Relaxed structures: Pnma PtSi(101) on R-3m GaGeTe(0001)

2 cells of PtSi(101) on 4 of GaGeTe(0001), with [010] along [10-10]; the film is strained by −0.7% and −2.6% in the plane and +1.8% along its normal. The learned potential PET-MAD placed the film on the substrate, for up to three pairs of terminations. DFT then relaxed up to 6 Å on each side of the interface, with the rest of the substrate held and the rest of the film rigid, and the same atoms of each slab alone.

The interface (16 Ga, 16 Ge, 24 Pt, 24 Si and 16 Te atoms), relaxed in r2SCAN+rVV10:
96
Lattice="0 7.0215 0 -8.1077 0 0 0 0 48" pbc="T T F"
Te -8.1 0.002 7.362
Te -4.046 0.002 7.362
Te -6.073 3.513 7.362
Te -2.019 3.513 7.362
Ga -6.074 1.173 8.618
Ga -2.021 1.173 8.618
Ga -8.101 4.684 8.618
Ga -4.047 4.684 8.618
Ge -6.08 1.17 11.041
Ge -2.026 1.17 11.041
Ge -8.107 4.681 11.041
Ge -4.053 4.681 11.041
Ge -4.054 2.341 11.854
Ge 0 2.341 11.854
Ge -6.081 5.851 11.854
Ge -2.027 5.851 11.854
Ga -4.054 2.341 14.278
Ga 0 2.341 14.278
Ga -6.081 5.851 14.278
Ga -2.027 5.851 14.278
Te -4.054 0 15.538
Te 0 0 15.538
Te -6.081 3.511 15.538
Te -2.027 3.511 15.538
Te -4.054 2.341 19.104
Te 0 2.341 19.104
Te -6.081 5.851 19.104
Te -2.027 5.851 19.104
Ga -4.054 0 20.364
Ga 0 0 20.364
Ga -6.081 3.511 20.364
Ga -2.027 3.511 20.364
Ge -4.054 0 22.788
Ge 0 0 22.788
Ge -6.081 3.511 22.788
Ge -2.027 3.511 22.788
Ge -6.087 1.182 23.595
Ge -2.001 1.162 23.623
Ge -4.044 4.668 23.554
Ge -0.017 4.674 23.586
Ga -6.093 1.151 26.041
Ga -0.073 4.5 26.043
Ga -4.034 4.732 25.969
Ga -1.81 1.074 26.1
Te -3.908 2.297 27.14
Te -6.133 5.789 27.145
Te -2.098 5.779 27.434
Te -7.963 2.268 27.629
Pt -7.641 0.496 29.917
Pt -3.668 2.227 29.852
Pt -7.632 3.903 29.92
Pt -3.596 5.745 29.929
Si -5.252 0.439 29.994
Si -5.249 4.014 29.992
Si -1.869 0.499 30.543
Si -1.869 3.922 30.541
Si -7.958 5.713 31.432
Si -7.965 2.196 31.529
Si -4.588 2.196 32.088
Si -4.545 5.711 32.131
Pt -2.196 2.205 32.349
Pt -2.139 5.711 32.337
Pt -6.2 0.42 32.393
Pt -6.196 3.964 32.39
Pt -7.882 2.195 33.939
Pt -7.891 5.703 33.921
Pt -3.825 0.446 33.959
Pt -3.827 3.961 33.96
Si -1.445 0.442 34.125
Si -1.446 3.952 34.126
Si -6.2 0.432 34.792
Si -6.2 3.943 34.792
Si -4.168 2.206 35.61
Si -4.168 5.717 35.61
Si -0.786 2.199 36.274
Si -0.786 5.71 36.274
Pt -6.505 2.192 36.428
Pt -6.505 5.703 36.428
Pt -2.439 0.447 36.477
Pt -2.439 3.958 36.477
Pt -0.064 0.442 38.027
Pt -4.166 2.2 38.005
Pt -0.064 3.953 38.027
Pt -4.166 5.71 38.005
Si -5.76 0.443 38.33
Si -5.76 3.954 38.33
Si -2.361 0.441 38.951
Si -2.361 3.952 38.951
Si -0.294 2.197 39.904
Si -0.294 5.708 39.904
Pt -2.637 2.196 40.447
Pt -2.637 5.707 40.447
Pt -6.644 0.446 40.478
Pt -6.644 3.956 40.478
Si -5.027 2.202 40.586
Si -5.027 5.712 40.586

The strained slab of Pnma PtSi(101) alone (24 Pt and 24 Si atoms), relaxed in r2SCAN+rVV10:
48
Lattice="0 7.0215 0 -8.1077 0 0 0 0 25.6" pbc="T T F"
Si -5.15 0.442 7.486
Si -5.123 3.955 7.532
Pt -3.557 2.183 7.707
Pt -3.555 5.723 7.708
Pt -7.51 0.446 7.763
Pt -7.498 3.958 7.782
Si -1.738 0.446 8.362
Si -1.732 3.957 8.363
Si -7.817 2.195 9.29
Si -7.817 5.72 9.291
Si -4.428 2.192 9.886
Si -4.427 5.716 9.886
Pt -6.027 0.441 10.207
Pt -2.038 2.205 10.17
Pt -6.009 3.952 10.204
Pt -2.037 5.714 10.171
Pt -7.747 2.197 11.74
Pt -7.747 5.708 11.741
Pt -3.694 0.453 11.784
Pt -3.694 3.964 11.787
Si -1.307 0.444 11.922
Si -1.307 3.955 11.919
Si -6.072 0.436 12.584
Si -6.072 3.947 12.584
Si -4.039 2.21 13.402
Si -4.039 5.721 13.402
Si -0.658 2.203 14.066
Si -0.658 5.713 14.066
Pt -6.377 2.196 14.22
Pt -6.377 5.707 14.22
Pt -2.311 0.451 14.269
Pt -2.311 3.962 14.269
Pt -8.043 0.446 15.819
Pt -4.038 2.204 15.797
Pt -8.043 3.957 15.819
Pt -4.038 5.714 15.797
Si -5.631 0.447 16.123
Si -5.631 3.958 16.123
Si -2.232 0.445 16.743
Si -2.232 3.956 16.743
Si -0.166 2.201 17.697
Si -0.166 5.712 17.697
Pt -2.508 2.2 18.24
Pt -2.508 5.711 18.24
Pt -6.516 0.45 18.271
Pt -6.516 3.96 18.271
Si -4.899 2.206 18.378
Si -4.899 5.716 18.378
